Relaxed point defects in NiSnGa (Cmce)

Each is one defect in a periodic cell, named by the atoms that it adds and removes. Nearby atoms may have rearranged, and its site needn't be the most stable one. Unless it was free, the lattice is the bulk crystal's, which may come from another functional.

One Ni vacancy (Ga24Ni23Sn24), relaxed in r2SCAN:
71
Lattice="11.1966 0 0 -5.5983 9.0233 6.0019 0 18.0466 24.0077" pbc="T T T"
Ni 9.795 0 0
Ga 8.44 1.496 1.491
Ga 2.884 1.698 1.689
Sn 5.674 1.999 1.992
Ni 1.387 3.033 3.048
Ni 9.816 2.984 2.989
Sn 5.59 4.055 4.031
Ga 2.802 4.539 4.509
Ga 8.398 4.456 4.479
Sn -0.026 4.031 5.005
Sn 5.686 7.113 4.96
Ni -1.439 6.045 5.994
Ni 1.402 6.005 6.012
Sn 0.004 8.011 7.012
Ga 2.818 7.513 7.51
Ga 8.499 7.322 7.708
Sn 5.659 7.975 7.913
Ni -1.428 9.033 8.989
Ni 1.406 9.018 8.998
Sn 5.602 10.043 10.04
Ga 2.798 10.531 10.497
Ga -2.795 10.554 10.539
Sn 0 10.048 10.984
Ni 4.177 9.023 12.004
Ni 7.014 9.023 12.004
Ni -1.389 12.043 12.003
Ni 1.407 12.029 12.004
Sn 5.583 10.993 13.043
Sn 0.006 14.011 13.023
Ga 8.401 10.541 13.446
Ga 2.797 10.508 13.52
Ga -2.8 13.536 13.504
Ga 2.797 13.465 13.516
Sn -0.002 11.003 13.986
Sn 5.574 14.03 13.984
Ni 4.208 12.02 15.017
Ni 6.983 12.06 14.982
Ni 1.385 15.01 15.027
Ni -1.39 15.05 14.993
Sn -0.024 13.04 16.026
Sn 5.596 16.066 16.024
Ga 2.798 13.534 16.505
Ga 8.395 13.605 16.493
Ga -2.801 16.562 16.489
Ga 2.803 16.529 16.564
Sn 5.604 13.059 16.987
Sn -0.016 16.076 16.966
Ni 4.209 15.027 18.007
Ni 7.005 15.041 18.005
Sn 5.599 17.022 19.026
Ga 2.803 16.516 19.471
Ga 8.396 16.539 19.513
Sn 0.004 17.027 19.97
Ni 4.17 18.037 21.021
Ni 7.004 18.052 21.012
Sn 0.061 19.095 22.096
Ga 2.901 19.747 22.301
Ga -2.78 19.557 22.5
Sn 5.602 19.059 22.997
Ni 4.16 21.025 24.015
Ni 7.001 21.065 23.997
Sn 0.088 19.957 25.05
Sn 5.572 23.039 25.004
Ga -2.797 22.531 25.501
Ga 2.799 22.614 25.531
Sn -0.008 23.014 25.979
Ni -4.211 24.037 26.961
Ni 4.218 24.085 27.021
Sn 0.076 25.071 28.017
Ga -2.714 25.372 28.321
Ga 2.842 25.574 28.519
